Relaxed structures: Fm-3m LiCl(100) on P42/nmc HfO2(100)

3 cells of LiCl(100) on 2 of HfO2(100), with [011] along [010]; the film is strained by −0.8% and −4.4% in the plane and +2.0% along its normal. The learned potential PET-MAD placed the film on the substrate, for up to three pairs of terminations. DFT then relaxed up to 6 Å on each side of the interface, with the rest of the substrate held and the rest of the film rigid, and the same atoms of each slab alone.

The interface (24 Cl, 22 Hf, 24 Li and 44 O atoms), relaxed in r2SCAN+rVV10:
114
Lattice="3.5642 0 0 0 10.3046 0 0 0 51.84" pbc="T T F"
O 1.782 0.911 6.618
O 1.782 6.063 6.618
O 1.781 3.343 6.684
O 1.781 8.495 6.684
Hf 3.564 2.046 6.958
Hf 3.564 7.199 6.958
Hf 1.782 4.676 8.223
Hf 1.782 9.829 8.223
O 0.001 0.693 8.47
O 3.563 3.313 8.517
O 0.001 5.846 8.47
O 3.563 8.465 8.517
O 1.78 4.135 10.283
O 1.78 9.288 10.283
O 1.782 1.568 10.44
Hf 0.002 2.522 10.45
O 1.782 6.72 10.44
Hf 0.002 7.675 10.45
Hf 1.782 0 12.123
O 0 1.038 12.123
O 0 3.615 12.123
Hf 1.782 5.152 12.123
O 0 6.191 12.123
O 0 8.767 12.123
O 1.782 1.538 13.905
Hf 0 2.576 13.905
O 1.782 4.114 13.905
O 1.782 6.69 13.905
Hf 0 7.729 13.905
O 1.782 9.266 13.905
Hf 1.782 0 15.687
O 0 1.038 15.687
O 0 3.615 15.687
Hf 1.782 5.152 15.687
O 0 6.191 15.687
O 0 8.767 15.687
O 1.782 1.538 17.469
Hf 0 2.576 17.469
O 1.782 4.114 17.469
O 1.782 6.69 17.469
Hf 0 7.729 17.469
O 1.782 9.266 17.469
Hf 1.782 0 19.251
O 0 1.038 19.251
O 0 3.615 19.251
Hf 1.782 5.152 19.251
O 0 6.191 19.251
O 0 8.767 19.251
Hf 0.002 7.663 20.93
O 1.782 1.566 20.976
Hf 0.001 2.555 20.979
O 1.783 6.705 20.964
O 1.781 9.264 21.021
O 1.782 4.147 21.117
O 0 0.838 22.808
O 3.564 8.583 22.789
O 0.001 3.442 22.89
O 0.001 5.964 22.949
Hf 1.782 9.995 22.945
Hf 1.783 4.824 23.17
Hf 0 2.149 24.435
Hf 0.002 7.42 24.442
O 1.782 1.031 24.606
O 1.782 8.77 24.571
O 1.783 3.506 24.765
O 1.783 6.299 24.776
Li 1.782 10.011 26.082
Li 1.783 3.495 26.782
Cl 0 1.633 26.98
Cl 0 8.303 26.962
Li 1.783 6.532 27.133
Cl 0.001 4.985 27.193
Li 0 1.537 29.742
Cl 1.782 3.246 29.702
Li 3.564 4.947 29.702
Cl 1.782 6.721 29.681
Cl 1.782 10.133 29.652
Li 0.001 8.461 29.766
Cl 0 1.547 32.272
Li 1.782 3.264 32.272
Cl 0 4.982 32.272
Li 1.782 6.699 32.272
Cl 0 8.417 32.272
Li 1.782 10.134 32.272
Li 0 1.547 34.864
Cl 1.782 3.264 34.864
Li 0 4.982 34.864
Cl 1.782 6.699 34.864
Li 0 8.417 34.864
Cl 1.782 10.134 34.864
Cl 0 1.547 37.456
Li 1.782 3.264 37.456
Cl 0 4.982 37.456
Li 1.782 6.699 37.456
Cl 0 8.417 37.456
Li 1.782 10.134 37.456
Li 0 1.547 40.048
Cl 1.782 3.264 40.048
Li 0 4.982 40.048
Cl 1.782 6.699 40.048
Li 0 8.417 40.048
Cl 1.782 10.134 40.048
Cl 0 1.545 42.61
Cl 0 4.98 42.61
Cl 0 8.415 42.61
Li 1.787 3.268 42.678
Li 1.787 6.703 42.678
Li 1.787 10.138 42.678
Li 0.002 1.548 45.064
Li 0.002 4.983 45.064
Li 0.002 8.418 45.064
Cl 1.784 3.261 45.25
Cl 1.784 6.696 45.25
Cl 1.784 10.131 45.25

The strained slab of Fm-3m LiCl(100) alone (24 Cl and 24 Li atoms), relaxed in r2SCAN+rVV10:
48
Lattice="3.5642 0 0 0 10.3046 0 0 0 32" pbc="T T F"
Cl 3.559 1.551 6.909
Cl 0.005 4.987 6.911
Cl 0.001 8.422 6.911
Li 1.786 3.274 7.103
Li 1.777 6.711 7.106
Li 1.779 10.142 7.103
Li 3.558 1.556 9.47
Li 0.002 4.992 9.468
Li 0 8.425 9.474
Cl 1.781 3.271 9.553
Cl 1.784 6.705 9.552
Cl 1.781 10.14 9.55
Cl 3.563 1.555 12.112
Li 1.781 3.273 12.112
Cl 3.563 4.99 12.112
Li 1.781 6.708 12.112
Cl 3.563 8.425 12.112
Li 1.781 10.142 12.112
Li 3.563 1.555 14.704
Cl 1.781 3.273 14.704
Li 3.563 4.99 14.704
Cl 1.781 6.708 14.704
Li 3.563 8.425 14.704
Cl 1.781 10.142 14.704
Cl 3.563 1.555 17.296
Li 1.781 3.273 17.296
Cl 3.563 4.99 17.296
Li 1.781 6.708 17.296
Cl 3.563 8.425 17.296
Li 1.781 10.142 17.296
Li 3.563 1.555 19.888
Cl 1.781 3.273 19.888
Li 3.563 4.99 19.888
Cl 1.781 6.708 19.888
Li 3.563 8.425 19.888
Cl 1.781 10.142 19.888
Cl 3.564 1.554 22.45
Li 1.786 3.276 22.518
Cl 3.564 4.988 22.45
Li 1.786 6.711 22.518
Cl 3.564 8.423 22.45
Li 1.786 10.146 22.518
Li 0.001 1.556 24.905
Li 0.001 4.991 24.905
Li 0.001 8.426 24.905
Cl 1.783 3.27 25.091
Cl 1.783 6.705 25.091
Cl 1.783 10.139 25.091
